Relaxed surfaces of NaKAl2Te4 (P4/mcc)

Miller indices refer to the conventional cell with roughly a = 8.4 Å, c = 6.9 Å. A slab's termination, or an adsorbate's site, needn't be the most stable one. Unless it was free, the lattice is the bulk crystal's, which may come from another functional.

A (110) slab (8 Al, 4 K, 4 Na and 16 Te atoms), relaxed in r2SCAN+rVV10:
32
Lattice="6.8701 0 0 0 11.8466 0 0 0 27.4066" pbc="T T F"
K 5.153 0 8.018
Na 5.153 5.923 8.528
Te 6.721 3.055 8.669
Te 3.584 8.791 8.669
Al 1.609 2.921 10.661
Te 3.337 4.909 10.748
Te 0.098 6.937 10.748
Al 1.826 8.926 10.661
Te 3.346 0.94 10.755
Al 5.073 2.923 10.759
Al 5.232 8.924 10.759
Te 0.089 10.906 10.755
Te 6.831 2.857 12.721
Te 3.474 8.99 12.721
Na 1.718 0 13.691
Na 5.153 0 13.715
K 5.153 5.923 13.654
K 1.718 5.923 13.753
Te 3.396 2.857 14.685
Te 0.039 8.99 14.685
Al 1.638 2.923 16.648
Al 1.797 8.924 16.648
Te 6.781 0.94 16.652
Al 5.044 2.921 16.746
Te 6.773 4.909 16.658
Te 3.533 6.937 16.658
Al 5.261 8.926 16.746
Te 3.524 10.906 16.652
Te 3.286 3.055 18.737
Te 0.149 8.791 18.737
Na 1.718 5.923 18.878
K 1.718 0 19.388

A (110) slab (8 Al, 4 K, 4 Na and 16 Te atoms), relaxed in r2SCAN+rVV10 with the first 8 atoms held:
32
Lattice="6.8701 0 0 0 11.8466 0 0 0 26.4542" pbc="T T F"
Te 0 2.892 12.751
Te 3.435 8.954 12.751
Na 1.718 0 13.703
Na 5.153 0 13.703
K 1.718 5.923 13.703
K 5.153 5.923 13.703
Te 3.435 2.892 14.656
Te 0 8.954 14.656
K 1.718 0 7.861
K 5.153 0 7.861
Na 1.718 5.923 8.394
Na 5.153 5.923 8.394
Te 0 3.069 8.591
Te 3.435 8.777 8.591
Te 3.435 0.951 10.657
Te 3.435 4.913 10.702
Te 0 6.933 10.702
Te 0 10.896 10.657
Al 1.673 2.927 10.759
Al 5.197 2.927 10.759
Al 1.762 8.92 10.759
Al 5.108 8.92 10.759
Te 0 0.906 16.449
Te 3.435 10.94 16.449
Al 1.699 2.903 16.707
Al 5.171 2.903 16.707
Te 0 4.91 16.655
Te 3.435 6.936 16.655
Al 1.736 8.943 16.707
Al 5.134 8.943 16.707
Te 3.435 2.838 18.628
Te 0 9.009 18.628

A (100) slab (8 Al, 4 K, 4 Na and 16 Te atoms), relaxed in r2SCAN+rVV10 with the first 14 atoms held:
32
Lattice="6.8701 0 0 0 8.3768 0 0 0 30.9668" pbc="T T F"
Al 1.718 0 13.34
Al 5.153 0 13.34
K 1.718 4.188 13.34
K 5.153 4.188 13.34
Te 0 1.372 14.81
Te 3.435 7.005 14.81
Te 3.435 2.718 16.157
Te 0 5.658 16.157
Na 1.718 0 17.528
Na 5.153 0 17.528
Al 1.718 4.188 17.528
Al 5.153 4.188 17.528
Te 0 2.718 18.9
Te 3.435 5.658 18.9
Te 3.435 2.647 7.681
Te 0 5.729 7.681
Al 1.718 4.188 8.956
Al 5.153 4.188 8.956
Na 1.718 0 9.431
Na 5.153 0 9.431
Te 0 2.721 10.378
Te 3.435 5.656 10.378
Te 3.435 1.403 11.902
Te 0 6.974 11.902
Te 3.435 1.377 20.332
Te 0 7 20.332
K 1.718 4.188 21.664
K 5.153 4.188 21.664
Al 1.718 0 21.82
Al 5.153 0 21.82
Te 0 1.411 23.237
Te 3.435 6.966 23.237

A (310) slab (16 Al, 8 K, 8 Na and 32 Te atoms), relaxed in r2SCAN+rVV10 with the first 36 atoms held:
64
Lattice="6.8701 0 0 0 26.4897 0 0 0 29.7502" pbc="T T F"
Al 1.718 3.973 12.195
Al 5.153 3.973 12.195
Al 1.718 17.218 12.195
Al 5.153 17.218 12.195
Te 3.435 19.047 13.031
Te 3.435 23.353 13.016
Te 0 10.232 13.078
Te 0 5.74 13.156
K 1.718 0 13.52
K 5.153 0 13.52
Na 1.718 13.245 13.52
Na 5.153 13.245 13.52
Te 0 20.75 13.883
Te 3.435 3.137 14.023
Te 3.435 7.443 14.008
Te 0 16.258 13.961
Al 1.718 9.271 14.844
Al 5.153 9.271 14.844
Al 1.718 22.516 14.844
Al 5.153 22.516 14.844
Te 0 2.285 15.727
Te 3.435 11.1 15.68
Te 3.435 15.406 15.665
Te 0 24.282 15.805
Na 1.718 5.298 16.169
Na 5.153 5.298 16.169
K 1.718 18.543 16.169
K 5.153 18.543 16.169
Te 0 12.803 16.532
Te 0 8.311 16.61
Te 3.435 21.68 16.672
Te 3.435 25.986 16.657
Al 1.718 1.324 17.493
Al 5.153 1.324 17.493
Al 1.718 14.569 17.493
Al 5.153 14.569 17.493
Te 0 25.946 7.672
Te 3.435 22.974 8.521
Na 1.729 2.069 8.925
Na 5.141 2.069 8.925
Al 1.714 24.782 9.349
Al 5.156 24.782 9.349
Te 3.435 4.576 10.238
Te 3.435 0.046 10.369
Te 0 18.201 10.434
Na 1.718 21.149 11.186
Na 5.152 21.149 11.186
Te 0 23.937 11.158
Te 0 2.104 11.388
Te 3.435 15.363 11.377
Te 3.435 3.232 18.239
Te 0 16.346 18.433
Te 3.435 7.641 18.463
K 1.699 10.66 18.723
K 5.172 10.66 18.723
Te 0 5.126 19.247
Te 3.435 13.729 19.317
Te 0 0.525 19.369
Al 1.716 6.861 20.292
Al 5.154 6.861 20.292
K 1.73 2.968 21.117
K 5.14 2.968 21.117
Te 0 8.61 21.252
Te 3.435 5.891 22.081
